Relaxed structures from a DFT study of these cases:
- tricarbonyl(2,3-dimethylbutadiene)ruthenium adsorbed on a full inhibitor layer of acetylacetone (enol) (bound by Hacac + NH2* → C5H7O2* + NH3; 3.4 per nm²) on amorphous Si3N4 with 4.3 NH2 and 4.3 NH per nm²
- the reaction [C5H7O2]* + Ru(dmbd)(CO)3 → [C5H7O2]Ru(dmbd)(CO)2* + CO (Ru(dmbd)(CO)3 = tricarbonyl(2,3-dimethylbutadiene)ruthenium) at a full inhibitor layer of acetylacetone (enol) (bound by Hacac + NH2* → C5H7O2* + NH3; 3.4 per nm²) on amorphous Si3N4 with 4.3 NH2 and 4.3 NH per nm²
- the reaction Ru(dmbd)(CO)3 → RuC9H10O3(NH2)* (in which the surface's Si-N bond parts, with what it took from the surface in brackets; Ru(dmbd)(CO)3 = tricarbonyl(2,3-dimethylbutadiene)ruthenium) at a full inhibitor layer of acetylacetone (enol) (bound by Hacac + NH2* → C5H7O2* + NH3; 3.4 per nm²) on amorphous Si3N4 with 4.3 NH2 and 4.3 NH per nm²
- the reaction Ru(dmbd)(CO)3 → Ru(dmbd)(CO)2* + CO (Ru(dmbd)(CO)3 = tricarbonyl(2,3-dimethylbutadiene)ruthenium) at a full inhibitor layer of acetylacetone (enol) (bound by Hacac + NH2* → C5H7O2* + NH3; 3.4 per nm²) on amorphous Si3N4 with 4.3 NH2 and 4.3 NH per nm²
- tricarbonyl(2,3-dimethylbutadiene)ruthenium adsorbed on a full inhibitor layer of acetylacetone (enol) (bound by Hacac + NH2* → C5H7O2* + NH3; 3.4 per nm²), less one molecule per cell, on amorphous Si3N4 with 4.3 NH2 and 4.3 NH per nm²
- the reaction Ru(dmbd)(CO)3 → RuC9H10O3(NH2)* (in which the surface's Si-N bond parts, with what it took from the surface in brackets; Ru(dmbd)(CO)3 = tricarbonyl(2,3-dimethylbutadiene)ruthenium) at a full inhibitor layer of acetylacetone (enol) (bound by Hacac + NH2* → C5H7O2* + NH3; 3.4 per nm²), less one molecule per cell, on amorphous Si3N4 with 4.3 NH2 and 4.3 NH per nm²
- the reaction [C5H7O2]* + Ru(dmbd)(CO)3 → [C5H7O2]Ru(dmbd)(CO)2* + CO (Ru(dmbd)(CO)3 = tricarbonyl(2,3-dimethylbutadiene)ruthenium) at a full inhibitor layer of acetylacetone (enol) (bound by Hacac + NH2* → C5H7O2* + NH3; 3.4 per nm²), less one molecule per cell, on amorphous Si3N4 with 4.3 NH2 and 4.3 NH per nm²
- the reaction Ru(dmbd)(CO)3 → Ru(dmbd)(CO)2* + CO (Ru(dmbd)(CO)3 = tricarbonyl(2,3-dimethylbutadiene)ruthenium) at a full inhibitor layer of acetylacetone (enol) (bound by Hacac + NH2* → C5H7O2* + NH3; 3.4 per nm²), less one molecule per cell, on amorphous Si3N4 with 4.3 NH2 and 4.3 NH per nm²

They can include metastable forms and reference structures, such as a clean host or a free molecule. Learned potentials proposed many of the starting structures, and made any amorphous part.

A slab (C15H43N43O6Si31), relaxed in r2SCAN+rVV10 with the first 39 atoms held:
138
Lattice="10.7284 0 0 0.5929 10.8538 0 0 0 27.5" pbc="T T F"
H 2.188 4.547 6
H 5.754 2.33 6.18
H 10.494 4.261 6.169
H 3.997 7.335 6.398
H 6.981 8.052 6.417
H 3.483 2.948 6.589
H 6.258 10.457 6.727
H 5.228 4.859 6.786
Si 1.007 4.577 6.898
H 1.956 8.568 7.009
H 10.335 1.802 7.178
N 3.734 6.919 7.282
Si 5.192 1.868 7.478
N 3.711 2.662 7.536
N 8.811 6.255 7.483
H 2.967 10.382 7.474
N 5.474 0.144 7.553
H 8.732 0.884 7.605
H 11.187 8.916 7.608
N 0.959 6.191 7.706
Si 7.428 7.49 7.714
N 8.138 0.096 7.828
Si 4.791 5.75 7.882
Si 2.231 7.385 7.867
N 10.335 8.554 8.019
N 1.193 3.546 8.275
Si 10.277 6.88 8.401
N 3.258 10.443 8.433
Si 10.619 2.415 8.501
N 6.178 6.616 8.522
Si 6.697 0.455 8.707
N 6.376 2.136 8.839
Si 2.889 3.427 8.774
Si 9.291 9.658 8.783
Si 8.696 4.95 8.914
N 7.897 8.588 8.904
N 9.094 3.269 8.985
N 3.942 4.813 9.137
N 2.371 7.853 9.543
Si 2.257 0.797 9.61
N 0.536 1.132 9.556
Si 3.485 9.263 9.632
Si 7.501 3.026 9.841
N 9.794 5.966 9.79
N 7.275 4.738 9.894
N 3.065 2.266 10.002
N 4.986 8.641 10.011
Si 6.645 8.918 10.039
Si 6.426 6.198 10.215
N 7.106 10.53 10.346
N 9.652 10.51 10.321
Si 3.931 5.097 10.825
N 3.423 10.567 10.799
Si 10.535 0.257 10.901
Si 1.961 7.077 11.109
N 7.052 7.585 11.088
N 5.013 6.294 11.238
N 2.312 5.347 11.315
N 7.802 2.45 11.454
Si 10.022 5.76 11.456
Si 8.427 10.341 11.515
Si 3.666 2.449 11.617
N 4.651 3.787 11.58
Si 4.7 7.954 11.621
N 0.972 9.683 11.638
N 11.102 7.062 11.743
N 10.517 4.123 11.811
N 3.036 7.993 12.141
N 4.747 1.268 12.235
Si 4.39 10.698 12.241
N 10.507 1.363 12.263
Si 9.444 2.77 12.296
H 5.155 3.993 12.44
Si 1.431 4.24 12.35
Si 10.645 8.572 12.442
N 8.957 8.864 12.387
Si 6.465 1.775 12.544
N 8.718 6.034 12.539
Si 7.915 7.516 12.53
N 2.228 2.712 12.593
N 5.29 9.277 12.598
N 7.4 0.393 12.906
Si 2.153 9.349 12.876
Si 1.288 1.374 13.206
H 8.565 5.332 13.255
N 2.959 10.83 13.303
H 5.22 9.031 13.593
H 7.819 10.663 13.713
N 6.214 2.907 13.803
H 3.706 6.08 13.757
N 9.053 3.183 13.912
O 1.241 4.882 13.895
O 6.957 7.567 13.914
N 0.872 8.781 13.891
H 3.845 4.348 14.091
H 7.026 3.391 14.169
H 9.736 3.731 14.438
H 8.771 2.406 14.496
H 5.517 2.704 14.504
C 3.532 5.308 14.509
H 0.995 8.098 14.628
O 0.809 1.62 14.779
H 9.476 0.101 14.917
C 2.089 5.238 14.858
O 4.324 8.268 14.997
H 9.301 8.466 14.986
H 3.48 1.62 15.116
H 9.151 6.721 15.206
C 7.302 7.777 15.192
H 4.142 5.532 15.381
C 8.749 7.687 15.519
C 1.527 1.22 15.858
C 9.324 0.209 15.994
C 2.871 1.849 15.997
O 10.113 4.816 16.025
H 2.757 2.936 16.054
C 1.648 5.524 16.113
C 4.947 8.205 16.06
H 9.244 1.277 16.209
C 6.383 8.046 16.164
H 9.007 10.546 16.297
C 0.302 5.37 16.63
H 8.935 7.824 16.581
C 1.047 0.325 16.745
C 11.088 10.477 16.74
H 2.396 5.887 16.807
H 3.385 1.493 16.889
H 6.795 8.129 17.162
H 3.139 8.463 17.187
C 4.199 8.297 17.368
O 10.96 9.446 17.395
H 1.711 0.031 17.549
H 4.341 7.379 17.947
C 10.802 5.939 18.009
H 10.977 7.019 17.998
H 4.602 9.108 17.98
H 9.784 5.731 18.333
H 0.782 5.508 18.722

A slab (C23H53N43O8RuSi31), relaxed in r2SCAN+rVV10 with the first 39 atoms held:
159
Lattice="10.7284 0 0 0.5929 10.8538 0 0 0 30" pbc="T T F"
H 2.188 4.547 6
H 5.754 2.33 6.18
H 10.494 4.261 6.169
H 3.997 7.335 6.398
H 6.981 8.052 6.417
H 3.483 2.948 6.589
H 6.258 10.457 6.727
H 5.228 4.859 6.786
Si 1.007 4.577 6.898
H 1.956 8.568 7.009
H 10.335 1.802 7.178
N 3.734 6.919 7.282
Si 5.192 1.868 7.478
N 3.711 2.662 7.536
N 8.811 6.255 7.483
H 2.967 10.382 7.474
N 5.474 0.144 7.553
H 8.732 0.884 7.606
H 11.187 8.916 7.608
N 0.959 6.191 7.706
Si 7.428 7.49 7.714
N 8.138 0.096 7.828
Si 4.791 5.75 7.882
Si 2.231 7.385 7.867
N 10.335 8.554 8.019
N 1.193 3.546 8.275
Si 10.277 6.88 8.401
N 3.258 10.443 8.433
Si 10.619 2.415 8.501
N 6.178 6.616 8.522
Si 6.697 0.455 8.707
N 6.376 2.136 8.839
Si 2.889 3.427 8.774
Si 9.291 9.658 8.783
Si 8.696 4.95 8.914
N 7.897 8.588 8.904
N 9.094 3.269 8.985
N 3.942 4.813 9.137
N 2.371 7.853 9.543
Si 2.262 0.798 9.613
N 0.54 1.135 9.562
Si 3.489 9.263 9.633
Si 7.496 3.028 9.848
N 9.801 5.96 9.785
N 7.273 4.74 9.891
N 3.074 2.271 10.004
N 4.988 8.636 10.006
Si 6.646 8.92 10.041
Si 6.428 6.202 10.213
N 9.655 10.505 10.325
N 7.109 10.532 10.351
Si 3.922 5.107 10.815
N 3.44 10.572 10.797
Si 10.537 0.254 10.908
Si 1.959 7.083 11.109
N 7.048 7.588 11.09
N 5.014 6.289 11.241
N 2.306 5.346 11.314
N 7.777 2.472 11.478
Si 10.025 5.754 11.451
Si 8.431 10.335 11.521
Si 3.671 2.45 11.62
N 4.663 3.791 11.568
Si 4.714 7.957 11.622
N 0.97 9.679 11.649
N 11.099 7.06 11.743
N 10.508 4.115 11.817
N 3.044 8 12.132
N 4.753 1.276 12.242
Si 4.399 10.695 12.247
N 10.508 1.364 12.27
Si 9.436 2.765 12.314
H 5.196 4.103 12.363
Si 1.422 4.239 12.354
N 8.949 8.854 12.406
N 8.708 6.019 12.512
Si 7.904 7.502 12.54
Si 10.642 8.566 12.459
Si 6.46 1.753 12.579
N 2.234 2.715 12.589
N 5.309 9.279 12.593
N 7.431 0.401 12.911
Si 2.158 9.347 12.882
Si 1.295 1.37 13.205
H 8.539 5.297 13.203
N 2.967 10.828 13.294
H 5.283 9.045 13.595
H 3.526 6.37 13.693
H 7.901 10.656 13.715
H 3.832 4.638 13.826
N 9.024 3.158 13.936
O 1.225 4.872 13.895
O 6.919 7.473 13.898
N 0.886 8.762 13.893
N 6.199 2.769 14.012
H 5.328 3.285 14.012
H 6.977 3.409 14.184
C 3.489 5.519 14.375
H 8.74 2.367 14.506
H 9.726 3.666 14.482
H 0.99 8.121 14.668
O 0.863 1.595 14.788
C 2.096 5.277 14.827
O 4.418 8.39 15.041
H 9.053 6.157 15.068
H 10.24 10.493 15.113
H 4.16 5.707 15.207
C 7.191 7.25 15.195
H 3.782 1.396 15.348
H 2.918 2.952 15.267
H 9.191 7.907 15.27
C 8.613 7.021 15.562
O 7.319 9.907 15.564
C 6.269 0.103 15.733
C 1.711 1.272 15.802
C 3.004 2.031 15.836
O 10.279 4.51 16.124
C 1.722 5.46 16.116
C 4.928 7.955 16.079
H 9.595 0.996 16.244
Ru 5.813 1.858 16.216
C 6.232 7.332 16.157
C 10.281 10.769 16.17
H 4.535 4.157 16.462
H 8.721 6.889 16.635
C 1.428 0.317 16.707
C 0.438 5.126 16.71
C 0.852 10.294 16.747
H 9.471 10.269 16.696
H 2.479 5.863 16.778
H 3.273 2.273 16.864
C 7.376 2.257 17.011
C 5.348 3.771 17.095
H 6.131 4.539 17.059
H 6.574 7.098 17.157
H 3.17 8.384 17.244
O 0.93 9.196 17.291
H 2.193 0.102 17.444
C 4.225 8.158 17.394
O 8.311 2.531 17.626
H 4.355 0.492 17.898
H 4.692 9.013 17.897
C 5.191 1.182 18.095
C 10.978 5.577 18.135
H 4.355 7.303 18.058
H 11.038 6.67 18.18
C 4.855 3.565 18.498
H 10.019 5.23 18.513
H 5.947 0.574 18.609
H 1.055 5.191 18.765
H 3.694 5.349 18.772
C 4.755 2.313 18.972
C 4.508 4.805 19.264
H 5.367 5.486 19.287
H 3.403 1.226 20.227
C 4.251 1.912 20.325
H 4.206 4.614 20.293
H 5.025 1.367 20.875
H 3.929 2.752 20.938

A slab (C24H53N43O9RuSi31), relaxed in r2SCAN+rVV10 with the first 39 atoms held:
161
Lattice="10.7284 0 0 0.5929 10.8538 0 0 0 30" pbc="T T F"
H 2.188 4.547 6
H 5.754 2.33 6.18
H 10.494 4.261 6.169
H 3.997 7.335 6.398
H 6.981 8.052 6.417
H 3.483 2.948 6.589
H 6.258 10.457 6.727
H 5.228 4.859 6.786
Si 1.007 4.577 6.898
H 1.956 8.568 7.009
H 10.335 1.802 7.178
N 3.734 6.919 7.282
Si 5.192 1.868 7.478
N 3.711 2.662 7.536
N 8.811 6.255 7.483
H 2.967 10.382 7.474
N 5.474 0.144 7.553
H 8.732 0.884 7.606
H 11.187 8.916 7.608
N 0.959 6.191 7.706
Si 7.428 7.49 7.714
N 8.138 0.096 7.828
Si 4.791 5.75 7.882
Si 2.231 7.385 7.867
N 10.335 8.554 8.019
N 1.193 3.546 8.275
Si 10.277 6.88 8.401
N 3.258 10.443 8.433
Si 10.619 2.415 8.501
N 6.178 6.616 8.522
Si 6.697 0.455 8.707
N 6.376 2.136 8.839
Si 2.889 3.427 8.774
Si 9.291 9.658 8.783
Si 8.696 4.95 8.914
N 7.897 8.588 8.904
N 9.094 3.269 8.985
N 3.942 4.813 9.137
N 2.371 7.853 9.543
Si 2.273 0.807 9.612
N 0.547 1.137 9.555
Si 3.478 9.267 9.637
Si 7.486 3.036 9.847
N 9.801 5.957 9.785
N 7.277 4.747 9.901
N 3.081 2.283 10.015
N 4.98 8.648 9.996
Si 6.634 8.927 10.029
Si 6.419 6.209 10.212
N 7.116 10.534 10.337
N 9.66 10.51 10.308
Si 3.936 5.087 10.828
N 3.422 10.577 10.8
Si 10.545 0.243 10.886
Si 1.966 7.067 11.105
N 7.023 7.602 11.09
N 5.002 6.299 11.219
N 2.308 5.331 11.299
N 7.78 2.497 11.496
Si 10.007 5.763 11.458
Si 8.438 10.315 11.499
Si 3.677 2.461 11.643
Si 4.713 7.96 11.613
N 0.978 9.684 11.648
N 4.665 3.806 11.651
N 11.104 7.047 11.741
N 10.497 4.111 11.798
N 3.043 7.991 12.126
N 4.756 1.268 12.213
N 10.488 1.364 12.236
Si 9.45 2.748 12.203
Si 4.387 10.705 12.246
Si 1.427 4.23 12.336
Si 10.662 8.557 12.442
N 8.98 8.85 12.362
H 5.118 4.126 12.51
N 8.72 6.052 12.547
Si 7.91 7.536 12.523
Si 6.451 1.726 12.607
N 2.212 2.697 12.591
N 5.288 9.291 12.581
N 7.413 0.358 12.879
H 8.127 5.31 12.922
Si 2.167 9.336 12.885
Si 1.276 1.357 13.2
N 2.953 10.832 13.307
H 3.707 6.042 13.605
H 5.23 9.048 13.58
H 7.9 10.663 13.721
O 1.218 4.876 13.859
O 6.937 7.62 13.875
N 0.892 8.745 13.887
N 9.093 3.117 13.954
O 6.281 2.381 14.097
H 8.249 3.731 14.067
H 3.816 4.387 14.243
N 6.636 4.564 14.248
H 8.898 2.273 14.494
H 9.844 3.627 14.461
C 3.494 5.408 14.466
H 1.02 8.048 14.611
H 10.061 10.56 14.645
O 0.623 1.561 14.706
C 2.049 5.373 14.782
C 6.336 3.491 14.923
H 6.652 5.348 14.894
H 9.367 8.167 14.934
O 4.308 8.373 14.953
C 7.277 7.812 15.166
H 4.074 5.76 15.313
H 8.931 6.499 15.286
H 3.234 1.772 15.372
C 8.691 7.539 15.519
H 8.945 0.991 15.744
C 9.742 10.78 15.663
C 1.236 1.243 15.884
O 10.173 4.723 15.947
H 8.829 10.235 15.907
C 1.573 5.754 15.994
C 4.933 8.335 16.016
C 2.484 1.99 16.14
H 2.276 3.063 16.099
C 6.37 8.164 16.115
C 11.016 5.404 16.546
H 8.891 7.733 16.569
C 10.831 10.383 16.626
C 0.721 0.335 16.736
O 5.294 0.312 16.739
H 2.286 6.2 16.67
C 5.592 1.428 16.84
Ru 6.162 3.201 17.005
H 8.152 5.06 17.048
H 2.903 1.747 17.112
H 8.968 3.227 17.146
H 6.782 8.264 17.111
H 3.148 8.662 17.151
C 4.193 8.412 17.324
C 4.498 3.961 17.427
O 10.69 9.405 17.354
C 7.193 5.077 17.549
H 6.672 6.026 17.507
H 1.305 0.131 17.626
H 8.474 1.527 17.574
C 8.206 2.576 17.563
H 4.257 7.444 17.833
O 3.579 4.484 17.906
C 10.784 5.871 17.957
H 10.807 6.965 17.987
H 4.656 9.151 17.981
H 9.835 5.505 18.341
H 0.876 5.522 18.59
C 6.984 4.31 18.747
C 7.488 2.984 18.75
H 7.343 1.008 19.551
H 5.558 5.688 19.559
C 7.314 2.04 19.903
C 6.213 4.885 19.898
H 6.381 2.192 20.443
H 5.605 4.147 20.419
H 8.138 2.163 20.614
H 6.911 5.317 20.622

A slab (C24H53N43O9RuSi31), relaxed in r2SCAN+rVV10 with the first 39 atoms held:
161
Lattice="10.7284 0 0 0.5929 10.8538 0 0 0 30" pbc="T T F"
H 2.188 4.547 6
H 5.754 2.33 6.18
H 10.494 4.261 6.169
H 3.997 7.335 6.398
H 6.981 8.052 6.418
H 3.483 2.948 6.589
H 6.258 10.457 6.727
H 5.228 4.859 6.786
Si 1.007 4.577 6.898
H 1.956 8.568 7.009
H 10.335 1.802 7.178
N 3.734 6.919 7.282
Si 5.192 1.868 7.478
N 3.711 2.662 7.536
N 8.811 6.255 7.483
H 2.967 10.382 7.474
N 5.474 0.144 7.553
H 8.732 0.884 7.606
H 11.187 8.916 7.608
N 0.959 6.191 7.706
Si 7.428 7.49 7.714
N 8.138 0.096 7.828
Si 4.791 5.75 7.882
Si 2.231 7.385 7.867
N 10.335 8.554 8.019
N 1.193 3.546 8.275
Si 10.277 6.88 8.401
N 3.258 10.443 8.433
Si 10.619 2.415 8.501
N 6.178 6.616 8.522
Si 6.697 0.455 8.707
N 6.376 2.136 8.839
Si 2.889 3.427 8.774
Si 9.291 9.658 8.783
Si 8.696 4.95 8.914
N 7.897 8.588 8.904
N 9.094 3.269 8.985
N 3.942 4.813 9.137
N 2.371 7.853 9.543
N 0.547 1.138 9.549
Si 2.265 0.795 9.613
Si 3.489 9.26 9.63
Si 7.499 3.024 9.845
N 9.784 5.975 9.792
N 7.275 4.739 9.894
N 3.069 2.267 10.005
N 4.984 8.624 9.998
Si 6.641 8.923 10.037
Si 6.428 6.198 10.218
N 7.105 10.534 10.337
N 9.649 10.539 10.301
Si 3.938 5.089 10.827
N 3.428 10.56 10.805
Si 10.53 0.269 10.881
Si 1.969 7.075 11.104
N 7.035 7.593 11.104
N 5.017 6.284 11.25
N 2.317 5.346 11.309
N 7.794 2.449 11.46
Si 10.019 5.766 11.452
Si 8.433 10.356 11.502
Si 3.669 2.446 11.622
N 4.649 3.786 11.599
Si 4.72 7.948 11.62
N 0.974 9.688 11.6
N 0.386 7.057 11.745
N 10.507 4.125 11.802
N 3.046 7.997 12.138
N 4.741 1.264 12.233
N 10.497 1.365 12.246
Si 9.428 2.773 12.294
Si 1.424 4.238 12.324
N 8.981 8.871 12.318
Si 4.383 10.706 12.258
Si 10.65 8.58 12.414
H 5.14 3.974 12.472
N 8.701 6.031 12.531
Si 7.949 7.538 12.522
Si 6.46 1.753 12.559
N 2.22 2.715 12.591
N 5.264 9.28 12.585
Si 2.144 9.364 12.836
N 7.387 0.368 12.902
Si 1.275 1.38 13.185
N 2.939 10.838 13.309
H 8.824 5.546 13.413
H 5.813 9.286 13.436
H 7.777 10.643 13.712
N 6.207 2.868 13.828
H 3.696 6.141 13.756
N 9.063 3.171 13.926
O 1.221 4.908 13.855
N 0.872 8.794 13.866
O 7.164 7.825 13.961
H 7.065 3.29 14.173
H 6.389 5.292 14.183
H 3.813 4.454 14.263
H 9.709 3.811 14.38
H 8.886 2.391 14.544
H 5.635 2.538 14.596
C 3.458 5.443 14.565
H 0.997 8.06 14.551
O 0.702 1.643 14.718
C 1.99 5.442 14.787
C 6.562 7.239 14.997
H 9.563 0.484 15.064
C 6.709 5.772 15.11
O 6.194 10.207 15.157
H 7.762 5.525 15.27
H 3.319 1.485 15.378
O 9.868 5.664 15.427
H 3.983 5.76 15.461
H 2.75 3.133 15.62
C 1.267 1.656 15.928
H 6.133 5.369 15.94
C 1.434 5.999 15.902
C 5.85 7.973 15.896
C 5.632 9.405 15.91
C 9.114 0.344 16.042
C 2.677 2.115 16.003
H 8.072 0.669 16.074
C 10.745 6.127 16.159
H 9.692 10.118 16.225
H 3.666 10.067 16.331
H 2.117 6.417 16.632
H 5.386 7.406 16.692
O 5.643 2.433 16.912
C 4.597 9.906 16.887
C 0.548 1.353 17.042
H 3.053 2.098 17.022
C 9.889 0.974 17.156
H 4.318 0.012 17.295
C 10.363 6.891 17.403
H 9.3 7.125 17.387
H 10.949 7.807 17.499
C 6.351 1.891 17.658
H 4.394 9.199 17.691
H 8.318 9.293 17.831
H 1.037 1.529 17.992
O 9.365 1.146 18.277
H 10.575 6.283 18.288
H 6.641 9.538 18.48
C 7.695 9.771 18.579
O 6.479 6.138 18.833
Ru 7.307 1.065 19.031
H 10.225 9.354 19.275
C 7.326 6.513 19.476
H 5.6 10.663 19.778
C 8.26 9.899 19.897
C 7.554 2.652 20.004
C 9.623 9.35 20.185
C 5.724 0.437 20.301
H 9.539 8.311 20.517
O 7.64 3.594 20.666
C 7.535 10.687 20.822
H 10.16 9.912 20.947
H 5.245 1.16 20.954
C 7.392 0.101 22.227
H 8.475 0.108 22.339
H 7.007 1.061 22.573
H 7.586 10.185 22.896

A slab (C23H53N43O8RuSi31), relaxed in r2SCAN+rVV10 with the first 39 atoms held:
159
Lattice="10.7284 0 0 0.5929 10.8538 0 0 0 30" pbc="T T F"
H 2.188 4.547 6
H 5.754 2.33 6.18
H 10.494 4.261 6.169
H 3.997 7.335 6.398
H 6.981 8.052 6.418
H 3.483 2.948 6.589
H 6.258 10.457 6.727
H 5.228 4.859 6.786
Si 1.007 4.577 6.898
H 1.956 8.568 7.009
H 10.335 1.802 7.178
N 3.734 6.919 7.282
Si 5.192 1.868 7.478
N 3.711 2.662 7.536
N 8.811 6.255 7.483
H 2.967 10.382 7.474
N 5.474 0.144 7.553
H 8.732 0.884 7.606
H 11.187 8.916 7.608
N 0.959 6.191 7.706
Si 7.428 7.49 7.714
N 8.138 0.096 7.828
Si 4.791 5.75 7.882
Si 2.231 7.385 7.867
N 10.335 8.554 8.019
N 1.193 3.546 8.275
Si 10.277 6.88 8.401
N 3.258 10.443 8.433
Si 10.619 2.415 8.501
N 6.178 6.616 8.522
Si 6.697 0.455 8.707
N 6.376 2.136 8.839
Si 2.889 3.427 8.774
Si 9.291 9.658 8.783
Si 8.696 4.95 8.914
N 7.897 8.588 8.904
N 9.094 3.269 8.985
N 3.942 4.813 9.137
N 2.371 7.853 9.543
N 0.547 1.138 9.549
Si 2.265 0.795 9.613
Si 3.489 9.26 9.63
Si 7.499 3.024 9.845
N 9.784 5.975 9.792
N 7.275 4.739 9.894
N 3.069 2.268 10.005
N 4.984 8.624 9.998
Si 6.641 8.923 10.037
Si 6.427 6.198 10.218
N 7.106 10.534 10.337
N 9.649 10.54 10.301
Si 3.937 5.088 10.828
N 3.429 10.56 10.805
Si 10.531 0.268 10.88
Si 1.969 7.075 11.104
N 7.033 7.593 11.105
N 5.016 6.284 11.249
N 2.316 5.345 11.31
N 7.795 2.448 11.459
Si 10.019 5.765 11.452
Si 8.433 10.357 11.501
Si 3.668 2.447 11.622
N 4.649 3.786 11.599
Si 4.722 7.948 11.62
N 0.975 9.687 11.598
N 0.386 7.056 11.745
N 10.506 4.124 11.803
N 3.047 7.997 12.137
N 4.741 1.264 12.233
N 10.498 1.364 12.245
Si 9.428 2.77 12.295
Si 1.424 4.238 12.327
N 8.981 8.871 12.315
Si 4.383 10.706 12.258
Si 10.65 8.58 12.412
H 5.141 3.973 12.473
N 8.702 6.032 12.532
Si 7.949 7.538 12.522
Si 6.46 1.753 12.557
N 2.22 2.716 12.592
N 5.264 9.28 12.586
Si 2.145 9.364 12.835
N 7.388 0.368 12.901
Si 1.275 1.38 13.185
N 2.939 10.838 13.308
H 8.825 5.547 13.414
H 5.814 9.286 13.437
H 3.67 6.161 13.744
H 7.779 10.644 13.712
N 6.209 2.872 13.822
N 9.063 3.159 13.928
O 1.215 4.908 13.858
N 0.872 8.794 13.864
O 7.166 7.825 13.962
H 7.069 3.286 14.17
H 6.38 5.299 14.173
H 3.814 4.484 14.278
H 9.701 3.807 14.382
H 8.898 2.374 14.545
H 0.994 8.058 14.549
H 5.634 2.542 14.589
C 3.445 5.472 14.565
O 0.708 1.637 14.721
C 1.978 5.454 14.79
C 6.57 7.239 15.001
H 9.612 0.376 15.078
C 6.704 5.771 15.104
O 6.211 10.205 15.155
H 3.333 1.516 15.348
H 7.755 5.512 15.264
O 9.853 5.647 15.437
H 3.968 5.813 15.453
H 2.739 3.15 15.632
C 1.287 1.639 15.925
H 6.123 5.365 15.93
C 1.417 6.001 15.908
C 5.874 7.976 15.911
C 5.658 9.409 15.92
C 2.689 2.121 15.993
C 9.159 0.263 16.059
H 8.116 0.585 16.079
C 10.727 6.103 16.177
H 9.735 10.043 16.278
H 3.694 10.072 16.347
H 2.097 6.422 16.638
H 5.416 7.412 16.713
O 5.658 2.401 16.879
C 4.628 9.917 16.899
C 0.584 1.309 17.04
H 3.077 2.089 17.007
C 9.928 0.921 17.16
H 4.351 0.026 17.296
C 10.346 6.849 17.433
H 10.726 7.874 17.384
C 6.377 1.881 17.631
H 9.264 6.867 17.55
H 4.431 9.218 17.711
H 8.313 9.283 17.903
H 1.076 1.486 17.989
O 9.403 1.109 18.277
H 10.804 6.385 18.31
H 6.64 9.57 18.541
C 7.695 9.794 18.633
Ru 7.339 1.098 19.02
H 10.214 9.347 19.344
H 5.616 10.762 19.807
C 7.635 2.742 19.889
C 8.26 9.953 19.949
C 5.75 0.538 20.313
C 9.615 9.391 20.255
O 7.777 3.742 20.445
H 9.52 8.368 20.632
H 5.285 1.287 20.946
C 7.55 10.782 20.851
H 10.164 9.975 20.992
C 7.41 0.223 22.249
H 8.492 0.213 22.364
H 7.042 1.198 22.57
H 7.589 10.331 22.936
